Relaxed structures from a DFT study of these cases:
- Sn on Ga's site with added H near the interface of amorphous SiO2 on amorphous InGaZnO4
- Sn on Ga's site near the interface of amorphous SiO2 on amorphous InGaZnO4

They can include metastable forms and reference structures, such as a clean host or a free molecule. Learned potentials proposed many of the starting structures, and made any amorphous part.

A periodic cell (Ga19HIn20O150Si35SnZn20, charge +2), relaxed in r2SCAN:
246
Lattice="11 0 0 0 11 0 0 0 26.3236" pbc="T T T"
O 6.862 4.559 0.004
Si 9.319 10.11 0.106
O 4.708 10.284 0.149
O 7.623 9.987 0.173
O 6.713 1.912 0.439
O 9.762 0.567 0.507
O 1.544 7.488 0.518
Zn 8.834 2.162 0.617
O 4.631 3.773 0.609
Zn 0.46 5.802 0.551
Ga 6.274 0.17 0.723
O 2.141 2.517 0.743
O 2.041 10.416 0.831
In 5.396 5.82 0.929
O 9.559 6.039 1.003
O 6.626 7.497 1.169
O 10.002 9.05 1.163
In 8.625 7.588 1.879
Ga 0.905 8.771 1.859
Zn 3.014 3.895 1.964
In 1.878 1.031 2.193
O 9.073 3.304 2.157
O 1.095 4.779 2.186
O 6.049 10.834 2.497
Zn 4.6 9.425 2.616
O 4.3 5.456 2.696
Ga 10.71 3.675 2.844
O 2.696 8.489 2.815
O 10.969 7.539 3.098
O 5.998 2.906 3.178
O 0.698 10.274 3.179
O 3.498 10.966 3.326
O 0.482 2.091 3.354
O 3.158 2.563 3.44
Zn 7.856 2.581 3.414
Zn 3.662 7.039 3.728
O 8.15 8.569 3.653
Ga 5.559 4.572 3.789
Zn 0.844 5.974 3.834
Zn 7.453 10.344 3.791
O 7.015 5.703 3.918
In 5.032 1.252 3.993
Ga 2.249 9.855 4.12
O 8.544 0.926 4.152
O 5.113 8.297 4.221
O 10.38 4.625 4.475
In 10.617 0.659 4.612
Zn 6.831 7.485 4.815
In 9.96 8.246 4.776
O 2.406 6.203 4.971
Ga 2.514 2.219 5.14
In 8.423 5.017 5.349
O 6.244 10.955 5.263
O 1.683 0.582 5.423
O 4.771 4.608 5.455
O 7.324 3.239 5.581
O 2.614 9.076 5.706
O 10.053 10.01 5.767
O 4.195 1.859 5.913
O 8.624 7.019 5.902
Zn 5.059 9.424 5.878
O 1.854 3.59 6.242
Zn 10.87 3.722 6.247
O 0.21 7.197 6.171
In 7.931 1.254 6.257
O 10.098 1.932 6.258
Ga 3.147 4.973 6.261
Ga 1.964 7.556 6.501
Ga 5.675 3.556 6.729
O 6.2 8.027 6.854
O 9.47 4.827 7.283
In 2.053 10.547 7.26
O 3.182 6.445 7.417
O 6.176 1.871 7.511
Ga 9.976 6.717 7.49
O 4.269 10.177 7.521
Ga 4.559 1.006 7.648
O 6.557 4.99 7.661
Zn 9.918 9.984 7.679
O 7.907 10.706 7.834
O 4.014 3.958 7.901
Ga 7.44 8.848 7.924
Zn 5.32 6.597 7.953
O 1.706 8.655 8.22
O 2.818 1.283 8.342
Zn 10.461 1.758 8.251
O 9.183 8.245 8.328
O 0.332 0.035 8.4
O 8.584 2.246 8.427
Ga 2.474 3.082 8.515
Ga 7.968 4.043 8.511
O 0.643 3.3 8.781
O 0.35 6.218 8.778
Ga 7.062 1.177 9.174
In 2.29 6.958 9.404
O 4.437 7.559 9.479
O 5.194 0.644 9.613
Ga 10.771 4.708 9.635
In 4.77 9.582 9.642
O 6.816 8.905 9.668
O 6.664 3.167 9.754
Zn 4.977 4.116 9.942
O 8.921 4.899 9.885
Zn 0.996 9.626 9.905
O 3.254 3.11 10.307
O 3.353 5.657 10.712
O 2.911 10.111 10.716
O 6.201 5.753 10.794
In 8.5 9.384 10.764
O 10.385 10.239 10.79
O 7.78 0.557 10.855
In 3.224 1.133 10.867
O 1.397 8.007 11.102
O 9.829 2.455 11.318
Ga 7.966 5.752 11.274
Ga 4.758 6.744 11.269
In 7.778 2.653 11.428
O 0.449 4.95 11.351
Zn 2.294 4.258 11.559
Ga 10.661 0.86 11.673
O 8.958 7.253 11.68
O 1.351 1.549 11.872
O 4.713 8.489 12.042
O 5.94 2.653 12.434
In 0.178 6.87 12.358
Zn 10.264 3.9 12.594
O 8.117 4.423 12.581
In 2.612 8.928 12.684
O 7.625 9.407 12.709
O 3.697 1.292 12.97
Zn 8.006 0.314 13.13
O 9.989 0.11 13.298
O 4.486 5.973 13.251
O 6.015 0.231 13.464
Si 5.184 1.658 13.489
O 2.459 4.211 13.489
O 2.094 6.903 13.486
Zn 8.615 7.927 13.592
O 10.454 8.446 13.621
Sn 5.783 9.266 13.557
O 10.268 5.576 13.737
O 1.403 10.226 13.763
In 1.901 2.049 13.894
H 5.252 5.839 13.891
Si 3.009 5.66 14.015
O 8.268 2.014 14.102
O 10.877 2.748 14.099
Si 10.851 9.947 14.094
In 6.883 3.672 14.286
O 4.035 9.262 14.553
O 6.858 7.996 14.664
O 5.315 2.442 14.867
Si 9.571 2.47 14.992
O 6.308 5.482 14.976
Si 9.796 5.411 15.254
O 8.996 3.975 15.459
O 3.322 5.675 15.597
O 8.682 6.564 15.576
O 10.323 10.041 15.629
Si 7.051 6.714 15.67
O 2.205 1.987 15.858
O 0.064 5.479 16.203
Si 4.08 9.723 16.153
O 5.434 10.616 16.221
O 9.838 1.539 16.259
O 2.769 10.513 16.606
O 7.936 10.783 16.595
Si 9.539 10.99 16.677
Si 2.492 1.056 17.114
O 4.525 3.814 17.058
Si 3.532 5.075 17.099
O 4.332 8.443 17.075
O 6.572 7.03 17.15
Si 6.523 0.205 17.277
O 6.352 1.81 17.422
O 2.067 4.738 17.709
Si 0.577 5.371 17.725
O 3.809 1.481 17.971
Si 5.002 2.564 17.957
Si 5.21 7.418 17.961
O 4.266 6.127 18.094
O 1.267 1.091 18.158
O 10.057 10.698 18.163
O 0.598 6.891 18.285
O 10.537 4.458 18.554
O 6.355 10.536 18.737
Si 10.988 0.701 19.042
O 5.741 8.06 19.347
O 10.05 1.985 19.359
O 5.36 3.099 19.444
O 2.581 8.047 19.635
Si 1.129 7.329 19.741
Si 10.313 3.496 19.839
Si 5.811 9.595 19.929
O 3.115 4.018 20.439
O 4.279 9.916 20.352
O 0.451 10.996 20.401
O 0.133 8.372 20.473
O 1.279 5.982 20.609
O 0.652 3.455 20.731
Si 4.691 3.842 20.7
O 9.08 4.057 20.743
O 5.285 5.338 20.904
Si 3.3 8.761 20.911
Si 1.76 4.537 21.125
Si 0.605 9.687 21.318
O 6.676 9.775 21.27
O 4.052 7.612 21.777
O 2.143 9.466 21.785
O 4.92 2.992 22.052
Si 5.03 6.375 22.118
Si 8.792 3.939 22.33
O 6.486 6.952 22.467
O 7.497 3.027 22.595
O 1.933 4.68 22.716
O 10.754 9.874 22.651
Si 6.692 10.357 22.805
O 6.014 0.821 22.901
O 8.9 8.039 22.881
Si 6.061 2.417 23.034
O 10.139 3.388 23.03
O 8.54 5.394 23.069
O 8.267 10.597 23.134
Si 7.863 6.875 23.261
O 4.39 5.533 23.376
Si 9.407 9.498 23.411
Si 2.928 5.037 23.92
O 6.011 9.362 23.86
O 5.722 2.869 24.558
Si 10.561 3.413 24.596
O 2.357 6.33 24.735
O 0.727 2.325 24.84
O 2.965 3.682 24.822
O 7.591 6.931 24.872
O 9.725 9.489 24.99
O 2.819 9.083 25.09
O 2.981 0.909 25.17
O 10.902 4.906 25.184
O 9.121 3.158 25.344
Si 2.234 2.358 25.447
In 6.179 8.448 25.644
In 8.705 5.251 25.654
Si 2.744 7.567 25.708
Si 3.121 10.459 25.927
Si 5.927 3.221 26.118
O 4.298 7.284 26.194

A periodic cell (Ga19HIn20O150Si35SnZn20, charge +2), relaxed in r2SCAN:
246
Lattice="11 0 0 0 11 0 0 0 26.3236" pbc="T T T"
O 6.88 4.557 0.005
O 4.752 10.293 0.048
Si 9.331 10.126 0.091
O 7.639 9.987 0.198
O 6.711 1.906 0.426
O 9.782 0.59 0.453
Zn 0.468 5.8 0.499
O 1.557 7.493 0.509
Zn 8.836 2.176 0.566
O 4.639 3.777 0.579
Ga 6.273 0.163 0.728
O 2.14 2.515 0.703
O 2.11 10.421 0.822
In 5.399 5.816 0.929
O 9.568 6.06 0.923
O 6.609 7.507 1.143
O 10.041 9.077 1.141
In 8.632 7.618 1.759
Zn 2.991 3.887 1.933
Ga 0.916 8.765 1.854
O 9.046 3.322 2.104
O 1.068 4.774 2.148
In 1.887 1.031 2.175
O 6.017 10.779 2.494
O 4.26 5.442 2.685
Zn 4.585 9.388 2.688
Ga 10.679 3.671 2.809
O 2.728 8.473 2.835
O 10.985 7.545 3.1
O 0.709 10.281 3.127
O 5.943 2.845 3.168
O 0.442 2.08 3.295
O 3.114 2.552 3.417
Zn 7.821 2.621 3.366
O 3.491 10.942 3.368
O 8.145 8.586 3.521
Ga 5.492 4.511 3.773
O 6.99 5.587 3.794
Zn 0.828 5.95 3.793
Zn 3.622 6.999 3.773
Zn 7.486 10.359 3.765
In 5.036 1.192 4.019
O 8.512 0.969 4.115
Ga 2.214 9.847 4.133
O 5.108 8.236 4.324
O 10.35 4.615 4.45
Zn 6.838 7.411 4.546
In 10.581 0.66 4.558
In 9.88 8.194 4.75
O 2.351 6.161 4.989
Ga 2.491 2.201 5.123
In 8.382 5.02 5.341
O 6.292 10.907 5.285
O 1.633 0.573 5.392
O 7.297 3.238 5.55
O 4.742 4.6 5.464
O 2.397 9.022 5.716
O 9.93 10.008 5.666
O 8.41 7.045 5.772
O 4.173 1.833 5.88
Zn 5.239 9.324 5.987
O 10.073 1.92 6.233
Zn 10.842 3.719 6.216
O 0.075 7.176 6.201
In 7.906 1.257 6.257
O 1.836 3.548 6.268
Ga 3.128 4.954 6.313
Ga 1.847 7.479 6.508
Ga 5.69 3.565 6.715
In 1.973 10.512 7.231
O 9.453 4.853 7.267
O 6.1 8.088 7.33
O 4.199 10.178 7.422
O 6.154 1.886 7.504
O 2.955 6.368 7.482
Ga 4.521 1.01 7.611
Ga 9.966 6.678 7.594
Zn 9.809 9.984 7.561
O 6.597 4.927 7.698
O 4 3.876 7.913
O 7.873 10.708 7.916
Zn 10.429 1.733 8.227
Ga 7.458 8.887 8.202
O 2.752 1.217 8.28
O 9.191 8.225 8.336
O 1.666 8.657 8.291
O 8.567 2.243 8.4
O 0.227 10.979 8.355
Ga 2.418 3.004 8.489
Zn 5.676 6.534 8.461
Ga 7.971 4.007 8.592
O 0.6 3.265 8.803
O 0.312 6.228 8.871
Ga 7.033 1.233 9.219
In 2.295 6.93 9.448
In 4.708 9.57 9.447
O 5.149 0.63 9.525
Ga 10.777 4.678 9.679
O 4.353 7.57 9.665
Zn 4.917 3.905 9.831
Zn 0.652 9.456 9.781
O 6.694 3.144 9.852
O 8.94 4.926 9.913
O 6.799 8.964 9.976
O 3.205 2.961 10.283
O 6.258 5.921 10.444
O 3.383 5.484 10.623
O 7.719 0.633 10.872
O 10.353 10.316 10.871
In 3.243 1.044 10.977
O 3.229 10.008 10.98
O 1.347 8.053 11.101
In 8.427 9.624 11.101
Ga 7.937 5.838 11.224
O 9.771 2.521 11.408
O 0.507 4.946 11.368
Ga 4.757 6.501 11.357
H 5.892 8.537 11.368
Zn 2.317 4.141 11.552
In 7.709 2.618 11.695
O 8.915 7.326 11.736
Ga 10.628 0.927 11.77
O 1.34 1.568 11.919
O 5.287 8.278 12.12
O 5.697 2.583 12.314
In 0.193 6.868 12.358
Zn 10.426 3.875 12.635
O 7.717 4.6 12.575
In 2.566 8.964 12.709
O 3.633 1.137 13.093
O 4.638 5.67 13.124
O 7.783 9.515 13.141
O 10.008 0.118 13.389
O 2.288 6.867 13.354
Si 5.115 1.638 13.517
O 2.464 4.16 13.484
O 6.019 0.257 13.593
O 10.214 5.562 13.688
Zn 8.665 7.79 13.698
O 10.527 8.428 13.664
Zn 8.049 0.344 13.84
Sn 5.886 9.271 13.823
O 1.421 10.252 13.843
In 6.123 4.225 13.945
Si 3.163 5.587 13.918
In 1.885 2.01 13.978
O 8.236 2.216 14.052
O 10.877 2.74 14.144
Si 10.873 9.938 14.152
O 4.005 9.138 14.523
O 6.735 7.647 14.563
O 5.174 2.582 14.788
Si 9.509 2.596 15.015
Si 9.86 5.467 15.266
O 3.465 5.634 15.508
O 9.172 4.059 15.627
O 6.5 5.216 15.648
O 8.768 6.668 15.561
O 10.347 10.025 15.694
Si 7.12 6.646 15.812
O 2.131 1.951 15.951
O 0.186 5.683 16.123
Si 4.012 9.611 16.139
O 5.436 10.436 16.132
O 9.745 1.543 16.21
O 7.894 10.765 16.396
O 2.744 10.459 16.568
Si 9.502 0.01 16.656
Si 3.618 5.069 17.035
O 4.398 3.68 17.056
O 4.264 8.38 17.116
Si 6.498 0.116 17.193
Si 2.447 0.974 17.159
O 6.711 7.349 17.19
O 6.258 1.697 17.354
O 2.134 4.909 17.67
Si 0.635 5.505 17.662
O 3.772 1.363 18.023
Si 4.947 2.478 17.955
O 4.493 6.041 17.999
Si 5.281 7.433 17.966
O 1.219 0.913 18.195
O 9.875 10.763 18.19
O 0.608 7.003 18.276
O 10.598 4.556 18.468
O 6.418 10.42 18.64
Si 10.881 0.715 19.057
O 10.049 2.085 19.267
O 5.36 3.053 19.415
O 5.706 8.034 19.407
O 2.62 8.109 19.609
Si 1.173 7.386 19.73
Si 10.331 3.594 19.75
Si 5.857 9.585 19.913
O 4.341 9.973 20.334
O 3.118 3.979 20.401
O 0.251 0.04 20.461
O 0.176 8.403 20.491
O 1.357 6.021 20.56
O 0.65 3.514 20.664
Si 4.698 3.835 20.661
O 9.105 4.148 20.677
O 5.242 5.355 20.855
Si 3.332 8.834 20.883
Si 1.784 4.559 21.078
O 6.747 9.815 21.224
Si 0.605 9.732 21.33
O 2.178 9.603 21.706
O 4.045 7.666 21.768
O 4.944 3.012 22.027
Si 5.011 6.401 22.071
Si 8.814 3.984 22.264
O 6.482 6.954 22.404
O 7.521 3.063 22.515
O 1.941 4.696 22.672
O 10.83 9.819 22.719
O 8.888 8.057 22.848
Si 6.761 10.388 22.766
O 6.072 0.846 22.867
Si 6.101 2.444 22.996
O 10.153 3.418 22.967
O 8.546 5.421 23.038
O 8.34 10.634 23.079
Si 7.846 6.896 23.224
O 4.381 5.562 23.336
Si 9.429 9.495 23.402
O 6.099 9.373 23.813
Si 2.928 5.049 23.887
O 5.776 2.894 24.525
Si 10.566 3.418 24.538
O 2.351 6.332 24.719
O 0.734 2.331 24.785
O 2.973 3.687 24.781
O 7.561 6.935 24.834
O 9.691 9.461 24.986
O 2.984 0.913 25.127
O 10.906 4.906 25.137
O 2.828 9.084 25.063
O 9.121 3.156 25.278
Si 2.236 2.362 25.406
In 8.699 5.249 25.589
In 6.159 8.467 25.614
Si 2.75 7.57 25.689
Si 3.149 10.467 25.887
Si 5.942 3.225 26.097
O 4.302 7.279 26.168

A periodic cell (Ga19HIn20O150Si35SnZn20, charge +2), relaxed in r2SCAN:
246
Lattice="11 0 0 0 11 0 0 0 26.3236" pbc="T T T"
O 6.885 4.555 0.02
Si 9.332 10.103 0.124
O 4.722 10.279 0.128
O 7.637 9.982 0.179
O 6.714 1.902 0.398
O 9.775 0.564 0.516
O 1.555 7.472 0.508
Zn 8.838 2.159 0.583
O 4.639 3.766 0.576
Zn 0.457 5.791 0.568
Ga 6.282 0.164 0.717
O 2.139 2.496 0.722
O 2.054 10.399 0.802
In 5.411 5.813 0.928
O 9.553 6.027 1.006
O 6.625 7.503 1.183
O 10.007 9.041 1.182
Zn 3.02 3.879 1.935
In 8.628 7.582 1.885
Ga 0.926 8.75 1.855
In 1.876 1.004 2.175
O 9.082 3.242 2.168
O 1.089 4.745 2.184
O 6.071 10.81 2.49
Zn 4.622 9.394 2.624
O 4.322 5.423 2.685
O 2.733 8.467 2.804
Ga 10.714 3.634 2.854
O 10.999 7.502 3.082
O 0.734 10.268 3.134
O 6.039 2.869 3.177
O 3.511 10.947 3.293
O 0.506 2.066 3.38
Zn 7.885 2.481 3.422
O 3.181 2.56 3.412
Zn 3.686 7.011 3.721
O 8.174 8.55 3.681
Ga 5.572 4.532 3.783
Zn 0.846 5.928 3.846
Zn 7.417 10.298 3.84
O 7.039 5.647 3.916
In 5.035 1.226 3.961
Ga 2.263 9.839 4.108
O 8.561 0.843 4.222
O 5.154 8.251 4.229
O 10.381 4.561 4.496
In 10.643 0.625 4.639
Zn 6.843 7.419 4.84
In 9.982 8.177 4.771
O 2.432 6.167 4.938
Ga 2.538 2.24 5.11
O 6.183 10.931 5.274
O 1.751 0.59 5.383
In 8.426 4.956 5.359
O 4.791 4.615 5.454
O 7.297 3.186 5.628
O 2.651 9.033 5.682
O 10.544 9.86 5.751
O 4.25 1.919 5.875
O 8.606 6.978 5.892
Zn 5.056 9.333 5.904
O 0.203 7.03 6.122
In 7.89 1.232 6.329
O 10.082 1.881 6.299
O 1.875 3.569 6.273
Zn 10.871 3.665 6.287
Ga 3.174 4.988 6.27
Ga 1.928 7.524 6.461
Ga 5.664 3.535 6.726
O 6.184 7.948 6.953
In 1.987 10.507 7.197
O 9.441 4.771 7.305
O 3.078 6.417 7.426
Ga 4.511 1.002 7.549
Ga 9.988 6.645 7.492
O 4.27 10.174 7.504
O 8.117 10.527 7.526
O 6.13 1.848 7.636
Zn 9.991 9.867 7.593
O 6.566 4.921 7.721
O 4 3.908 7.889
Ga 7.511 8.813 7.868
O 2.783 1.245 8.229
O 1.621 8.63 8.159
Zn 10.36 1.679 8.297
Zn 5.619 6.607 8.343
O 9.216 8.15 8.327
O 0.311 0.009 8.405
Ga 2.396 3.026 8.411
O 8.488 2.196 8.502
Ga 7.974 4.018 8.576
O 0.569 3.237 8.752
O 0.343 6.154 8.776
In 2.272 6.926 9.345
Ga 6.856 1.424 9.438
Ga 10.767 4.657 9.639
O 4.332 7.638 9.563
O 6.827 9.047 9.6
In 4.75 9.622 9.555
O 5.086 0.675 9.733
Zn 4.849 4.081 9.782
Zn 0.884 9.615 9.816
O 6.633 3.276 9.935
O 8.931 4.876 9.949
O 3.149 3.036 10.228
O 6.252 6.11 10.445
O 3.439 5.553 10.575
O 2.822 10.103 10.631
In 8.431 9.518 10.798
O 10.342 10.293 10.803
In 3.19 1.109 10.886
O 7.712 0.656 10.968
O 1.297 7.967 11.007
Ga 7.909 5.864 11.188
O 0.534 4.952 11.314
Ga 4.731 6.694 11.311
O 9.811 2.525 11.377
Zn 2.362 4.232 11.515
O 8.958 7.314 11.643
Ga 10.61 0.89 11.721
In 7.78 2.762 11.738
O 1.319 1.554 11.922
O 4.61 8.47 12.184
O 5.764 2.502 12.347
In 0.132 6.852 12.315
In 2.492 8.969 12.45
Zn 10.602 3.816 12.611
O 7.618 4.7 12.596
O 7.625 9.433 12.797
O 3.644 1.045 13.007
O 4.589 5.724 13.086
O 9.995 0.061 13.327
Zn 7.993 0.316 13.304
O 2.233 6.909 13.391
Si 5.101 1.579 13.514
O 2.453 4.177 13.461
O 10.238 5.497 13.644
Zn 8.597 7.834 13.572
O 10.456 8.392 13.638
Sn 5.787 9.21 13.596
O 5.967 0.175 13.73
O 1.424 10.134 13.787
In 1.91 1.983 13.941
O 8.235 2.127 13.924
In 5.996 4.227 13.902
Si 3.123 5.621 13.888
O 10.881 2.672 14.133
Si 10.853 9.892 14.112
O 6.7 7.694 14.462
O 5.05 2.569 14.755
Si 9.466 2.528 14.934
H 3.641 8.116 14.885
O 4.021 9.016 14.881
Si 9.798 5.42 15.201
O 8.698 6.632 15.444
O 9.093 4.005 15.508
O 3.458 5.726 15.486
O 6.391 5.264 15.581
O 10.331 10.014 15.65
Si 7.062 6.671 15.72
O 2.179 1.96 15.905
O 0.077 5.646 16.132
O 9.678 1.519 16.165
O 5.369 10.583 16.317
Si 4.034 9.72 16.467
O 7.886 10.711 16.552
Si 9.491 10.986 16.638
O 2.688 10.507 16.728
O 4.416 3.737 17.02
Si 3.624 5.121 17.013
O 6.667 7.405 17.093
Si 2.445 1.083 17.196
Si 6.527 0.176 17.314
O 6.311 1.771 17.419
O 4.257 8.493 17.431
O 2.129 4.953 17.616
Si 0.599 5.484 17.65
O 3.786 1.459 18.036
Si 4.976 2.556 17.952
O 4.514 6.073 17.991
Si 5.343 7.443 18.042
O 9.993 10.762 18.143
O 1.214 1.153 18.22
O 0.563 6.972 18.293
O 10.62 4.494 18.477
O 6.411 10.491 18.768
Si 10.9 0.757 19.054
O 9.982 2.06 19.333
O 5.366 3.153 19.405
O 5.872 8 19.464
O 2.584 8.017 19.672
Si 10.334 3.568 19.78
Si 1.108 7.349 19.76
Si 5.883 9.563 19.985
O 4.334 9.873 20.341
O 0.33 0.038 20.419
O 3.123 4.068 20.402
O 0.135 8.407 20.497
O 1.225 5.984 20.606
O 0.669 3.453 20.677
Si 4.698 3.885 20.671
O 9.134 4.176 20.704
O 5.283 5.383 20.895
Si 3.304 8.772 20.92
Si 1.757 4.548 21.1
Si 0.594 9.736 21.323
O 6.734 9.806 21.316
O 2.156 9.562 21.731
O 4.029 7.633 21.825
O 4.936 3.017 22.011
Si 5.024 6.396 22.131
Si 8.82 4.002 22.285
O 7.517 3.085 22.512
O 6.474 6.981 22.488
O 1.944 4.674 22.691
O 10.789 9.881 22.69
Si 6.737 10.405 22.843
O 6.059 0.87 22.892
O 8.89 8.081 22.886
Si 6.095 2.469 22.993
O 10.151 3.429 22.999
O 8.554 5.438 23.055
O 8.309 10.645 23.181
Si 7.864 6.908 23.266
O 4.395 5.522 23.37
Si 9.431 9.521 23.439
Si 2.931 5.023 23.906
O 6.041 9.415 23.889
O 5.771 2.932 24.515
Si 10.563 3.42 24.571
O 2.363 6.314 24.724
O 0.724 2.323 24.811
O 2.967 3.661 24.798
O 7.596 6.944 24.878
O 9.751 9.476 25.014
O 2.981 0.893 25.142
O 2.838 9.063 25.07
O 10.904 4.904 25.183
O 9.119 3.155 25.31
Si 2.23 2.34 25.425
In 8.713 5.256 25.641
Si 2.755 7.551 25.697
In 6.18 8.455 25.655
Si 3.133 10.445 25.905
Si 5.943 3.227 26.093
O 4.31 7.268 26.181

A periodic cell (Ga19HIn20O150Si35SnZn20, charge +2), relaxed in r2SCAN:
246
Lattice="11 0 0 0 11 0 0 0 26.3236" pbc="T T T"
O 6.885 4.544 0.041
Si 9.332 10.097 0.117
O 7.636 9.975 0.173
O 4.71 10.275 0.156
O 6.713 1.892 0.415
O 9.773 0.557 0.515
O 1.553 7.464 0.523
Zn 8.836 2.153 0.597
O 4.634 3.758 0.585
Zn 0.458 5.78 0.569
Ga 6.283 0.153 0.724
O 2.13 2.492 0.729
O 2.041 10.393 0.814
In 5.413 5.807 0.937
O 9.557 6.013 1.019
O 6.643 7.488 1.184
O 10.008 9.034 1.175
Zn 3.018 3.874 1.942
In 8.644 7.574 1.903
Ga 0.922 8.75 1.862
In 1.872 1.001 2.185
O 9.085 3.225 2.187
O 1.087 4.739 2.193
O 6.075 10.804 2.499
Zn 4.613 9.394 2.62
O 4.322 5.42 2.69
O 2.72 8.466 2.813
Ga 10.716 3.627 2.869
O 10.981 7.502 3.089
O 6.042 2.865 3.182
O 0.728 10.266 3.151
O 3.508 10.944 3.301
O 0.514 2.064 3.406
Zn 7.888 2.475 3.449
O 3.187 2.555 3.42
Zn 3.682 7.01 3.72
O 8.176 8.543 3.697
Ga 5.574 4.529 3.784
Zn 0.837 5.93 3.849
O 7.039 5.646 3.93
Zn 7.414 10.29 3.852
In 5.038 1.221 3.965
Ga 2.261 9.836 4.12
O 8.566 0.828 4.239
O 5.149 8.251 4.222
O 10.378 4.557 4.509
In 10.647 0.616 4.659
Zn 6.838 7.419 4.848
In 9.983 8.181 4.79
O 2.428 6.162 4.934
Ga 2.543 2.23 5.115
O 6.178 10.924 5.285
O 1.759 0.581 5.399
In 8.421 4.953 5.375
O 4.789 4.607 5.452
O 7.305 3.17 5.625
O 2.66 9.026 5.692
O 10.558 9.854 5.782
O 4.257 1.911 5.888
O 8.615 6.973 5.912
Zn 5.039 9.33 5.904
O 0.205 7.024 6.132
In 7.896 1.22 6.342
O 10.086 1.874 6.315
O 1.879 3.557 6.281
Zn 10.873 3.659 6.295
Ga 3.17 4.983 6.261
Ga 1.927 7.521 6.47
Ga 5.66 3.516 6.718
O 6.193 7.945 6.923
In 1.996 10.499 7.215
O 9.444 4.761 7.319
O 3.062 6.399 7.429
Ga 9.984 6.645 7.5
O 4.272 10.161 7.524
O 8.135 10.517 7.533
Ga 4.527 0.984 7.562
O 6.141 1.84 7.644
Zn 10.013 9.857 7.634
O 6.575 4.912 7.694
O 4.011 3.904 7.885
Ga 7.507 8.811 7.86
O 1.616 8.627 8.172
O 2.8 1.239 8.252
Zn 10.37 1.671 8.309
Zn 5.597 6.59 8.286
O 9.207 8.144 8.347
O 0.333 0.008 8.437
Ga 2.405 3.026 8.405
O 8.497 2.185 8.527
Ga 7.977 4.013 8.57
O 0.577 3.238 8.75
O 0.33 6.162 8.791
In 2.262 6.933 9.357
Ga 6.862 1.421 9.461
O 4.338 7.615 9.502
Ga 10.767 4.654 9.641
O 6.825 9.049 9.592
In 4.745 9.601 9.594
O 5.108 0.659 9.743
Zn 4.855 4.082 9.768
O 6.64 3.279 9.925
Zn 0.932 9.619 9.879
O 8.927 4.87 9.96
O 3.16 3.034 10.222
O 6.251 6.088 10.409
O 3.435 5.545 10.553
O 2.848 10.084 10.697
In 3.174 1.099 10.848
In 8.441 9.478 10.78
O 10.331 10.291 10.789
O 7.729 0.668 11.013
O 1.348 7.987 11.053
Ga 7.906 5.902 11.161
O 0.541 4.96 11.308
Ga 4.73 6.682 11.261
O 9.835 2.544 11.367
Zn 2.37 4.227 11.507
O 8.933 7.362 11.627
Ga 10.611 0.892 11.696
In 7.817 2.833 11.716
O 1.318 1.55 11.904
O 4.657 8.444 12.074
O 5.809 2.5 12.301
In 0.17 6.856 12.327
Zn 10.645 3.823 12.618
O 7.614 4.753 12.587
In 2.564 8.932 12.604
O 7.537 9.491 12.788
O 3.669 1.085 12.969
O 4.577 5.746 13.075
Zn 8.006 0.362 13.16
O 9.978 0.073 13.3
O 2.451 4.163 13.439
O 2.191 6.868 13.379
Si 5.075 1.699 13.473
O 10.229 5.509 13.635
Zn 8.601 7.869 13.561
O 10.446 8.411 13.615
Sn 5.748 9.1 13.584
O 1.397 10.185 13.784
O 5.943 0.266 13.943
In 1.896 1.955 13.927
O 8.225 2.136 13.898
In 6.013 4.326 13.901
Si 3.112 5.613 13.891
O 10.877 2.656 14.125
Si 10.833 9.913 14.097
O 6.795 7.661 14.454
O 4.071 9.226 14.65
O 5.032 2.675 14.715
Si 9.456 2.522 14.917
H 5.798 0.195 14.971
Si 9.827 5.409 15.204
O 9.098 4.001 15.489
O 3.457 5.645 15.475
O 8.763 6.626 15.516
O 6.438 5.271 15.617
O 10.286 10.011 15.627
Si 7.132 6.668 15.756
O 2.235 2 15.88
O 0.132 5.581 16.112
O 9.655 1.513 16.151
Si 4.052 9.731 16.227
O 5.402 10.693 16.273
O 2.734 10.529 16.616
O 7.879 10.712 16.619
Si 9.487 10.985 16.642
Si 3.631 5.124 17.015
Si 2.489 1.075 17.146
O 4.46 3.761 17.07
O 6.717 7.422 17.108
O 4.338 8.553 17.246
Si 6.535 0.213 17.373
O 6.345 1.81 17.446
O 2.149 4.935 17.647
Si 0.619 5.458 17.645
O 3.817 1.45 18.012
Si 4.99 2.566 17.986
O 4.493 6.137 17.951
Si 5.334 7.498 17.97
O 10.028 10.751 18.13
O 1.251 1.127 18.166
O 0.558 6.954 18.269
O 10.627 4.481 18.475
O 6.344 10.532 18.803
Si 10.953 0.742 19.026
O 10.031 2.041 19.317
O 5.8 8.042 19.422
O 5.365 3.115 19.458
O 2.568 8.033 19.645
Si 1.096 7.35 19.734
Si 10.347 3.552 19.777
Si 5.824 9.575 20.003
O 0.398 0.025 20.387
O 3.126 4.084 20.42
O 4.286 9.889 20.387
O 0.109 8.402 20.463
O 1.226 5.998 20.6
O 0.674 3.463 20.688
Si 4.695 3.875 20.704
O 9.127 4.13 20.694
O 5.307 5.363 20.915
Si 3.275 8.751 20.925
Si 1.755 4.565 21.107
Si 0.578 9.719 21.305
O 6.694 9.79 21.327
O 4.013 7.602 21.803
O 2.118 9.495 21.765
O 4.909 3.013 22.051
Si 5.022 6.386 22.136
Si 8.807 3.977 22.276
O 7.503 3.061 22.512
O 6.462 6.993 22.497
O 10.737 9.904 22.645
O 1.933 4.693 22.699
O 6.028 0.857 22.906
O 8.885 8.068 22.887
Si 6.697 10.389 22.855
Si 6.081 2.455 23.011
O 10.136 3.413 23.004
O 8.537 5.422 23.025
O 8.268 10.625 23.199
Si 7.86 6.891 23.259
O 4.392 5.52 23.38
Si 9.409 9.516 23.432
Si 2.928 5.02 23.915
O 5.997 9.403 23.905
O 5.776 2.923 24.535
Si 10.553 3.413 24.573
O 2.365 6.304 24.747
O 0.717 2.319 24.816
O 2.962 3.652 24.799
O 7.598 6.921 24.874
O 9.755 9.478 25.003
O 2.834 9.056 25.087
O 2.974 0.886 25.155
O 10.894 4.9 25.181
O 9.113 3.149 25.321
Si 2.223 2.334 25.431
In 8.71 5.248 25.657
Si 2.755 7.544 25.714
In 6.188 8.438 25.661
Si 3.126 10.439 25.92
Si 5.942 3.217 26.111
O 4.311 7.267 26.2
